Relaxed crystal structures

CsGdSe2 (R-3m), relaxed in PBE:
{"group": "R-3m", "cell": {"a": 4.319, "c": 25.091}, "sites": [["Cs", "3a", 0, 0, 0], ["Gd", "3b", 0, 0, 0.5], ["Se", "6c", 0, 0, 0.2287]]}

KGdGeSe4 (P21), relaxed in PBE:
{"group": "P2_1", "cell": {"a": 6.842, "b": 7.099, "c": 8.929, "beta": 96.62}, "sites": [["K", "2a", 0.7615, 0.26, 0.0714], ["Gd", "2a", 0.3023, 0.2628, 0.5481], ["Ge", "2a", 0.1812, 0.7242, 0.3283], ["Se", "2a", 0.1014, 0.6463, 0.5728], ["Se", "2a", 0.8826, 0.7277, 0.1669], ["Se", "2a", 0.4152, 0.4863, 0.2818], ["Se", "2a", 0.3736, 0.0002, 0.2993]]}

CsGdZnSe3 (Cmcm), relaxed in PBE:
{"group": "Cmcm", "cell": {"a": 4.221, "b": 16.259, "c": 11.127}, "sites": [["Cs", "4c", 0, 0.7438, 0.25], ["Gd", "4a", 0, 0, 0], ["Zn", "4c", 0, 0.4633, 0.25], ["Se", "8f", 0, 0.3844, 0.0623], ["Se", "4c", 0, 0.0558, 0.25]]}

Cs5GdSe4 (Pmmn), relaxed in PBE:
{"group": "Pmmn", "origin": 2, "cell": {"a": 11.2, "b": 10.824, "c": 8.475}, "sites": [["Gd", "2a", 0.25, 0.25, 0.2126], ["Cs", "2b", 0.25, 0.75, 0.1623], ["Cs", "8g", 0.5582, 0.5129, 0.2612], ["Se", "4e", 0.25, 0.4673, 0.3886], ["Se", "4f", 0.4599, 0.25, 1.0357]]}

Cs4RbGdSe4 (Pmmn), relaxed in PBE:
{"group": "Pmmn", "origin": 2, "cell": {"a": 11.064, "b": 10.738, "c": 8.447}, "sites": [["Gd", "2a", 0.25, 0.25, 0.2036], ["Rb", "2b", 0.25, 0.75, 0.1658], ["Cs", "8g", 0.5609, 0.5108, 0.2622], ["Se", "4e", 0.25, 0.4701, 0.3784], ["Se", "4f", 0.4642, 0.25, 0.0292]]}

Cs5GdTeSe3 (Pmn21), relaxed in PBE:
{"group": "Pmn2_1", "cell": {"a": 11.432, "b": 8.609, "c": 10.947}, "sites": [["Gd", "2a", 0, 0.2044, 0.245], ["Cs", "2a", 0, 0.1462, 0.7604], ["Cs", "4b", 0.3129, 0.2635, 0.5127], ["Cs", "4b", 0.3026, 0.2497, 0.9884], ["Te", "2a", 0, 0.3951, 0.478], ["Se", "2a", 0, 0.381, 0.0334], ["Se", "4b", 0.2064, 0.0339, 0.2489]]}

Cs5GdSe4 (P-4m2), relaxed in PBE:
{"group": "P-4m2", "cell": {"a": 11.087, "c": 8.354}, "sites": [["Gd", "1a", 0, 0, 0], ["Gd", "1c", 0.5, 0.5, 0.5], ["Cs", "2g", 0, 0.5, 0.109], ["Cs", "4h", 0.2912, 0.2912, 0], ["Cs", "4i", 0.2118, 0.2118, 0.5], ["Se", "4j", 0.2204, 0, 0.1615], ["Se", "4k", 0.2865, 0.5, 0.3229]]}

Ba2GdTaSe6 (P21/c), relaxed in PBE:
{"group": "P2_1/n", "cell": {"a": 7.305, "b": 7.647, "c": 10.562, "beta": 89.5}, "sites": [["Gd", "2a", 0, 0, 0], ["Ta", "2d", 0, 0, 0.5], ["Ba", "4e", 0.4783, 0.0738, 0.2487], ["Se", "4e", 0.5789, 0.4914, 0.237], ["Se", "4e", 0.21, 0.3122, 0.0411], ["Se", "4e", 0.1859, 0.2865, 0.4592]]}
